Relaxed surfaces of Hf5Ge3C (P63/mcm)

Miller indices refer to the conventional cell with roughly a = 7.9 Å, c = 5.6 Å. A slab's termination, or an adsorbate's site, needn't be the most stable one. Unless it was free, the lattice is the bulk crystal's, which may come from another functional.

A (10-10) slab (4 C, 12 Ge and 20 Hf atoms), relaxed in r2SCAN:
36
Lattice="5.6461 0 0 0 7.916 0 0 0 27.3847" pbc="T T F"
Ge 4.235 1.655 7.493
Ge 1.412 6.261 7.493
Hf 0 3.958 7.988
Hf 2.823 3.958 7.988
Hf 1.412 0.881 8.685
Hf 4.235 7.035 8.685
C 0 0 10.253
C 2.823 0 10.253
Hf 4.235 1.816 10.278
Ge 1.412 3.185 10.262
Ge 4.235 4.731 10.262
Hf 1.412 6.1 10.278
Hf 1.412 0.921 11.856
Hf 4.235 6.995 11.856
Hf 0 3.958 12.543
Hf 2.823 3.958 12.543
Ge 4.235 1.597 13.029
Ge 1.412 6.319 13.029
Ge 1.412 2.361 14.356
Ge 4.235 5.555 14.356
Hf 0 0 14.842
Hf 2.823 0 14.842
Hf 4.235 3.037 15.528
Hf 1.412 4.879 15.528
Ge 4.235 0.773 17.123
Hf 1.412 2.142 17.106
C 0 3.958 17.131
C 2.823 3.958 17.131
Hf 4.235 5.774 17.106
Ge 1.412 7.143 17.123
Hf 4.235 3.077 18.699
Hf 1.412 4.839 18.699
Hf 0 0 19.397
Hf 2.823 0 19.397
Ge 1.412 2.303 19.892
Ge 4.235 5.613 19.892

A (11-20) slab (6 C, 18 Ge and 30 Hf atoms), relaxed in r2SCAN:
54
Lattice="5.6461 0 0 0 13.7109 0 0 0 26.5581" pbc="T T F"
Hf 4.235 0 7.722
Ge 4.235 2.707 7.714
Ge 4.235 11.004 7.714
Hf 1.412 1.599 8.458
Hf 1.412 12.112 8.458
Ge 4.235 6.855 8.634
C 0.017 0 9.338
C 2.806 0 9.338
Hf 2.86 4.544 9.26
Hf 5.609 4.544 9.26
Hf 2.86 9.167 9.26
Hf 5.609 9.167 9.26
Ge 1.412 6.855 9.959
Hf 4.235 1.585 10.318
Hf 4.235 12.126 10.318
Ge 1.412 2.768 10.897
Ge 1.412 10.943 10.897
Hf 1.412 0 11.174
Hf 4.235 6.855 11.507
Ge 4.235 4.128 11.671
Ge 4.235 9.583 11.671
Hf 1.412 5.28 12.342
Hf 1.412 8.431 12.342
Ge 4.235 0 12.527
Hf 0 2.314 13.279
Hf 2.823 2.314 13.279
C 0 6.855 13.279
C 2.823 6.855 13.279
Hf 0 11.397 13.279
Hf 2.823 11.397 13.279
Ge 1.412 0 14.031
Hf 4.235 5.28 14.216
Hf 4.235 8.431 14.216
Ge 1.412 4.128 14.887
Ge 1.412 9.583 14.887
Hf 1.412 6.855 15.051
Hf 4.235 0 15.384
Ge 4.235 2.768 15.661
Ge 4.235 10.943 15.661
Hf 1.412 1.585 16.24
Hf 1.412 12.126 16.24
Ge 4.235 6.855 16.599
C 2.84 0 17.22
C 5.629 0 17.22
Hf 0.037 4.544 17.298
Hf 2.786 4.544 17.298
Hf 0.037 9.167 17.298
Hf 2.786 9.167 17.298
Ge 1.412 6.855 17.924
Hf 4.235 1.599 18.1
Hf 4.235 12.112 18.1
Hf 1.412 0 18.836
Ge 1.412 2.707 18.844
Ge 1.412 11.004 18.844

A (11-22) slab (10 C, 30 Ge and 50 Hf atoms), relaxed in r2SCAN:
90
Lattice="9.7233 0 0 0 13.7109 0 0 0 25.6024" pbc="T T F"
Ge 0.323 0 7.659
Hf 5.056 1.585 7.949
Ge 9.05 4.123 7.86
Ge 9.05 9.588 7.86
Hf 5.056 12.126 7.949
C 6.495 0 8.127
Hf 6.386 4.481 8.108
Hf 6.386 9.23 8.108
Hf 1.396 2.414 8.157
Hf 1.396 11.297 8.157
Ge 3.699 4.059 8.261
Hf 9.186 6.855 8.267
Ge 3.699 9.652 8.261
C 1.521 6.855 8.378
Hf 3.713 6.855 8.416
Ge 2.902 0 8.67
Hf 8.058 1.565 8.898
Hf 8.058 12.146 8.898
Ge 6.507 6.855 9.429
Hf 1.678 5.212 9.874
Hf 1.678 8.499 9.874
Ge 6.007 2.75 10.314
Ge 6.007 10.96 10.314
Hf 3.23 2.239 10.444
Hf 3.23 11.472 10.444
C 8.08 0 10.523
Hf 8.049 4.635 10.487
C 3.252 6.855 10.502
Hf 8.049 9.076 10.487
Hf 0.69 0 10.632
Hf 5.819 0 10.552
Ge 0.46 2.76 10.728
Ge 0.46 10.951 10.728
Hf 4.843 5.274 11.145
Hf 4.843 8.437 11.145
Ge 9.529 6.855 11.194
Ge 3.388 0 12.079
Hf 8.157 1.599 12.213
Hf 8.157 12.112 12.213
Ge 2.755 4.103 12.552
Ge 2.755 9.608 12.552
Hf 2.546 6.855 12.662
C 0 0 12.801
Hf 4.862 2.269 12.801
Hf 0 4.598 12.801
C 4.862 6.855 12.801
Hf 0 9.113 12.801
Hf 4.862 11.442 12.801
Hf 7.178 6.855 12.941
Ge 6.968 4.103 13.05
Ge 6.968 9.608 13.05
Hf 1.566 1.599 13.39
Hf 1.566 12.112 13.39
Ge 6.335 0 13.524
Ge 0.194 6.855 14.408
Hf 4.88 5.274 14.457
Hf 4.88 8.437 14.457
Ge 9.263 2.76 14.874
Ge 9.263 10.951 14.874
Hf 9.034 0 14.97
C 1.644 0 15.079
Hf 3.904 0 15.051
Hf 1.674 4.635 15.116
C 6.472 6.855 15.101
Hf 1.674 9.076 15.116
Hf 6.494 2.239 15.158
Hf 6.494 11.472 15.158
Ge 3.716 2.75 15.289
Ge 3.716 10.96 15.289
Hf 8.045 5.212 15.728
Hf 8.045 8.499 15.728
Ge 3.216 6.855 16.174
Hf 1.665 1.565 16.705
Hf 1.665 12.146 16.705
Ge 6.821 0 16.932
Hf 6.01 6.855 17.187
C 8.202 6.855 17.225
Ge 6.025 4.059 17.341
Hf 0.537 6.855 17.336
Ge 6.025 9.652 17.341
Hf 8.328 2.414 17.446
Hf 8.328 11.297 17.446
C 3.229 0 17.476
Hf 3.338 4.481 17.494
Hf 3.338 9.23 17.494
Hf 4.668 1.585 17.654
Ge 0.673 4.123 17.742
Ge 0.673 9.588 17.742
Hf 4.668 12.126 17.654
Ge 9.401 0 17.944

A (0001) slab (4 C, 12 Ge and 20 Hf atoms), relaxed in r2SCAN with the first 15 atoms held:
36
Lattice="7.916 0 0 -3.958 6.8555 0 0 0 26.2923" pbc="T T F"
Ge 3.192 0 11.735
Hf 6.095 0 11.735
Hf 0.911 1.577 11.735
Ge -1.596 2.765 11.735
Ge 2.362 4.091 11.735
Hf -3.047 5.278 11.735
C 0 0 13.146
Hf 3.958 2.285 13.146
Hf 0 4.57 13.146
Hf 1.821 0 14.558
Ge 4.724 0 14.558
Hf -0.911 1.577 14.558
Ge 1.596 2.765 14.558
Ge -2.362 4.091 14.558
Hf 3.047 5.278 14.558
Hf 3.958 2.285 7.521
Hf 0 4.57 7.521
Ge 4.782 0 8.7
Ge 1.567 2.714 8.7
Ge -2.391 4.142 8.7
Hf 1.958 0 9.179
Hf -0.979 1.695 9.179
Hf 2.979 5.16 9.179
C 0 0 10.214
Hf 3.958 2.285 10.281
Hf 0 4.57 10.281
C 0 0 15.912
Hf 3.958 2.285 16.159
Hf 0 4.57 16.159
Ge 3.177 0 17.302
Ge -1.588 2.751 17.302
Ge 2.37 4.104 17.302
Hf 6.171 0 17.369
Hf 0.873 1.511 17.369
Hf -3.085 5.344 17.369
C 0 0 18.542

A (21-30) slab (8 C, 24 Ge and 40 Hf atoms), relaxed in r2SCAN:
72
Lattice="5.6461 0 0 0 20.9438 0 0 0 26.9531" pbc="T T F"
Ge 4.235 2.444 7.501
Hf 4.235 20.702 8.008
Hf 1.412 1.448 8.47
Ge 4.235 18.028 8.483
Hf 2.828 4.469 8.769
Hf 5.641 4.469 8.769
Hf 1.412 19.244 9.013
Ge 1.412 6.807 9.052
C 0.016 0.042 9.597
C 2.807 0.042 9.597
Ge 4.235 9.885 10.152
Ge 4.235 14.082 10.178
Hf 4.235 1.79 10.278
Hf 2.861 16.481 10.332
Hf 5.608 16.481 10.332
Hf 4.235 7.151 10.434
Ge 1.412 3.016 10.678
Hf 4.235 19.597 10.841
Hf 1.412 8.821 10.974
Ge 4.235 4.503 11.184
Hf 2.86 11.949 11.281
Hf 5.609 11.949 11.281
Hf 1.412 0.358 11.412
Ge 1.412 14.345 11.486
Hf 1.412 5.754 11.639
Ge 1.412 18.529 11.618
C 2.824 7.477 12.208
C 5.645 7.477 12.208
Ge 4.235 17.334 12.624
Ge 4.235 0.615 12.733
Hf 4.235 9.157 12.856
Hf 4.235 14.606 12.992
Hf 2.825 3.023 13.081
Hf 5.644 3.023 13.081
Ge 1.412 10.493 13.211
Hf 4.235 6.099 13.451
Hf 1.412 16.34 13.502
Ge 4.235 11.947 13.742
Hf 0.002 19.417 13.872
Hf 2.821 19.417 13.872
Hf 1.412 7.833 13.961
Hf 1.412 13.282 14.097
Ge 1.412 0.881 14.22
Ge 1.412 5.106 14.329
C 0.001 14.962 14.745
C 2.822 14.962 14.745
Ge 4.235 3.91 15.335
Hf 4.235 16.686 15.314
Hf 4.235 1.138 15.541
Ge 4.235 8.095 15.467
Hf 0.037 10.491 15.672
Hf 2.786 10.491 15.672
Ge 1.412 17.937 15.769
Hf 4.235 13.619 15.979
Hf 1.412 2.843 16.112
Ge 4.235 19.424 16.276
Hf 1.412 15.289 16.519
Hf 0.038 5.959 16.621
Hf 2.785 5.959 16.621
Hf 1.412 20.649 16.675
Ge 1.412 8.358 16.775
Ge 1.412 12.555 16.801
C 2.839 1.454 17.356
C 5.63 1.454 17.356
Hf 4.235 3.196 17.94
Ge 4.235 15.633 17.901
Hf 0.005 17.971 18.184
Hf 2.818 17.971 18.184
Hf 4.235 0.048 18.483
Ge 1.412 4.412 18.47
Hf 1.412 1.738 18.945
Ge 1.412 19.996 19.452
